Relaxed structures from a DFT study of one W atom on free-standing pristine monolayer 1H-WSe2, at 2% biaxial tension

They can include metastable forms and reference structures, such as a clean host or a free molecule. Learned potentials proposed many of the starting structures, and made any amorphous part.

A slab (Se54W28, net moment 2 μB), relaxed in r2SCAN+rVV10:
82
Lattice="15.1432 8.743 0 -15.1432 8.743 0 0 0 17" pbc="T T F"
Se -1.669 1.24 6.814
Se -3.349 4.113 6.767
Se 0.013 4.112 6.767
Se 8.239 6.638 6.758
Se -1.668 6.919 6.847
Se -6.764 9.688 6.842
Se 3.427 9.688 6.842
Se -1.669 12.591 6.847
Se 3.567 15.381 6.758
Se 3.329 3.829 6.858
Se -8.351 6.743 6.856
Se 5.014 6.743 6.856
Se -5.047 6.846 6.852
Se 1.71 6.846 6.852
Se -13.558 9.609 6.925
Se -10.139 9.643 6.857
Se 6.802 9.643 6.857
Se 10.221 9.61 6.925
Se -3.378 9.741 6.859
Se 0.042 9.741 6.859
Se -8.486 12.533 6.853
Se 5.149 12.533 6.853
Se -5.105 12.571 6.856
Se 1.768 12.571 6.855
Se 8.477 12.572 6.858
Se -3.466 15.428 6.866
Se 0.129 15.428 6.865
W -3.321 2.357 8.5
W -0.016 2.356 8.5
W 5.001 4.793 8.5
W -5.025 4.908 8.5
W 1.688 4.908 8.5
W -1.668 5.001 8.5
W 9.792 7.444 8.5
W -10.047 7.684 8.5
W 6.71 7.684 8.5
W -6.722 7.772 8.5
W -3.366 7.82 8.5
W 0.029 7.82 8.5
W 3.386 7.772 8.5
W 12.13 8.536 8.501
W -11.811 10.625 8.5
W -8.459 10.606 8.5
W 5.122 10.606 8.5
W 8.474 10.625 8.5
W -5.103 10.655 8.5
W -1.668 10.686 8.5
W 1.766 10.655 8.5
W -6.831 13.522 8.5
W -3.38 13.467 8.5
W 0.042 13.467 8.5
W 3.494 13.523 8.5
W 6.806 13.536 8.5
W 2.014 16.187 8.5
W -0.324 17.279 8.5
Se 3.329 3.829 10.142
Se -8.351 6.743 10.144
Se 5.014 6.743 10.144
Se -5.047 6.846 10.147
Se 1.711 6.846 10.147
Se -13.558 9.61 10.075
Se -10.139 9.643 10.143
Se 6.802 9.643 10.143
Se 10.221 9.61 10.076
Se -3.378 9.741 10.141
Se 0.042 9.741 10.141
Se -8.486 12.533 10.147
Se 5.149 12.533 10.147
Se -5.105 12.571 10.145
Se 1.768 12.571 10.144
Se 8.477 12.572 10.142
Se -3.466 15.428 10.135
Se 0.129 15.428 10.135
Se -1.669 1.24 10.186
Se -3.349 4.113 10.233
Se 0.013 4.113 10.233
Se 8.239 6.638 10.242
Se -1.668 6.92 10.153
Se -6.764 9.687 10.157
Se 3.427 9.688 10.157
Se -1.668 12.591 10.153
Se 3.567 15.381 10.242
